Relaxed structures: Os(0001) on Ta-ended Ta2N(10−11) (ε-Fe2N structure)

The metal film is strained to fit the substrate, and the learned potential PET-MAD placed it. DFT then relaxed the substrate's upper half and the film's two nearest planes, with the rest of the film rigid.

The substrate's slab alone (18 N and 36 Ta atoms), relaxed in r2SCAN+rVV10:
54
Lattice="1.9307 -4.9132 0 12.5026 4.9132 0 0 0 28.7111" pbc="T T F"
N 4.612 -3.585 5.5
N 9.898 1.328 5.5
Ta 4.726 1.009 5.64
Ta 11.942 1.009 5.64
Ta 2.559 -3.684 5.957
N 6.355 -0.297 6.042
N 13.572 -0.297 6.042
Ta 7.845 1.229 5.957
Ta 4.801 -1.769 6.505
Ta 10.087 3.144 6.505
N 2.665 -1.759 6.614
N 9.882 -1.759 6.614
Ta 7.747 -1.654 6.89
Ta 13.033 3.26 6.89
Ta 2.764 0.173 7.452
Ta 9.98 0.173 7.452
Ta 5.882 0.456 8.083
Ta 13.099 0.456 8.083
Ta 2.876 -2.638 8.646
Ta 8.162 2.275 8.646
N 7.955 -2.501 8.883
N 13.241 2.412 8.883
Ta 5.829 -2.422 9.107
Ta 11.115 2.491 9.107
N 2.437 0.958 9.438
N 9.654 0.958 9.438
Ta 0.966 -0.565 9.728
Ta 8.183 -0.565 9.728
N 6.045 -0.46 9.996
N 11.331 4.453 9.996
Ta 3.892 -0.359 10.258
Ta 11.112 -0.358 10.257
Ta 6.241 1.521 10.895
Ta 13.469 1.515 10.875
Ta 9.206 1.744 11.349
Ta 3.909 -3.174 11.35
Ta 6.244 -1.323 11.921
Ta 11.543 3.585 11.912
N 4.098 -1.213 12.205
N 11.323 -1.213 12.216
Ta 1.954 -1.099 12.559
Ta 9.181 -1.091 12.595
N 13.017 2.243 12.827
N 5.783 2.263 12.912
Ta 11.512 0.785 13.037
Ta 4.302 0.768 13.077
N 2.19 0.823 13.41
N 9.429 0.862 13.416
Ta 7.378 0.993 13.536
Ta 2.04 -3.993 13.562
Ta 4.334 -2.152 14.036
Ta 9.725 2.798 14.056
Ta 6.914 -1.546 14.532
Ta 12.372 3.174 14.56

The substrate's slab alone (18 N and 36 Ta atoms), relaxed in r2SCAN+rVV10:
54
Lattice="1.9307 -4.9132 0 12.5026 4.9132 0 0 0 28.7111" pbc="T T F"
N 4.612 -3.585 5.5
N 9.898 1.328 5.5
Ta 4.726 1.009 5.64
Ta 11.942 1.009 5.64
Ta 2.559 -3.684 5.957
N 6.355 -0.297 6.042
N 13.572 -0.297 6.042
Ta 7.845 1.229 5.957
Ta 4.801 -1.769 6.505
Ta 10.087 3.144 6.505
N 2.665 -1.759 6.614
N 9.882 -1.759 6.614
Ta 7.747 -1.654 6.89
Ta 13.033 3.26 6.89
Ta 2.764 0.173 7.452
Ta 9.98 0.173 7.452
Ta 5.882 0.456 8.083
Ta 13.099 0.456 8.083
Ta 2.876 -2.638 8.646
Ta 8.162 2.275 8.646
N 7.955 -2.501 8.883
N 13.241 2.412 8.883
Ta 5.829 -2.422 9.107
Ta 11.115 2.491 9.107
N 2.437 0.958 9.438
N 9.654 0.958 9.438
Ta 0.966 -0.565 9.728
Ta 8.183 -0.565 9.728
N 6.045 -0.46 9.996
N 11.331 4.453 9.996
Ta 3.891 -0.362 10.254
Ta 11.107 -0.362 10.254
Ta 6.244 1.519 10.885
Ta 13.461 1.519 10.885
Ta 3.922 -3.175 11.349
Ta 9.208 1.739 11.349
Ta 6.254 -1.323 11.917
Ta 11.54 3.59 11.917
N 4.108 -1.213 12.209
N 11.325 -1.213 12.209
Ta 1.967 -1.099 12.579
Ta 9.183 -1.099 12.579
N 5.798 2.256 12.879
N 13.014 2.256 12.879
Ta 4.307 0.779 13.057
Ta 11.524 0.779 13.057
N 2.212 0.842 13.412
N 9.429 0.842 13.412
Ta 2.079 -3.953 13.543
Ta 7.365 0.961 13.543
Ta 4.386 -2.135 14.043
Ta 9.672 2.778 14.043
Ta 6.996 -1.625 14.544
Ta 12.282 3.289 14.544

The strained film alone (48 Os atoms), relaxed in r2SCAN+rVV10:
48
Lattice="1.9307 -4.9132 0 12.5026 4.9132 0 0 0 28.7111" pbc="T T F"
Os 4.388 -3.306 16.562
Os 1.822 -2.897 16.562
Os 8.555 -1.668 16.562
Os 5.989 -1.259 16.562
Os 3.423 -0.85 16.562
Os 0.856 -0.44 16.562
Os 12.723 -0.031 16.562
Os 10.157 0.379 16.562
Os 7.59 0.788 16.562
Os 5.024 1.197 16.562
Os 11.758 2.426 16.562
Os 9.191 2.835 16.562
Os 5.781 -2.759 18.718
Os 3.215 -2.349 18.718
Os 9.949 -1.121 18.718
Os 7.382 -0.712 18.718
Os 4.816 -0.302 18.718
Os 2.25 0.107 18.718
Os 14.116 0.517 18.718
Os 11.55 0.926 18.718
Os 8.984 1.336 18.718
Os 6.417 1.745 18.718
Os 13.151 2.973 18.718
Os 10.585 3.383 18.718
Os 4.391 -3.305 20.925
Os 1.825 -2.896 20.925
Os 8.559 -1.667 20.925
Os 5.992 -1.258 20.925
Os 3.426 -0.849 20.925
Os 0.859 -0.439 20.925
Os 12.726 -0.03 20.925
Os 10.16 0.38 20.925
Os 7.593 0.789 20.925
Os 5.027 1.198 20.925
Os 11.761 2.427 20.925
Os 9.194 2.836 20.925
Os 5.78 -2.759 23.08
Os 3.214 -2.35 23.08
Os 9.948 -1.122 23.08
Os 7.381 -0.712 23.08
Os 4.815 -0.303 23.08
Os 2.248 0.107 23.08
Os 14.115 0.516 23.08
Os 11.549 0.925 23.08
Os 8.982 1.335 23.08
Os 6.416 1.744 23.08
Os 13.15 2.973 23.08
Os 10.583 3.382 23.08
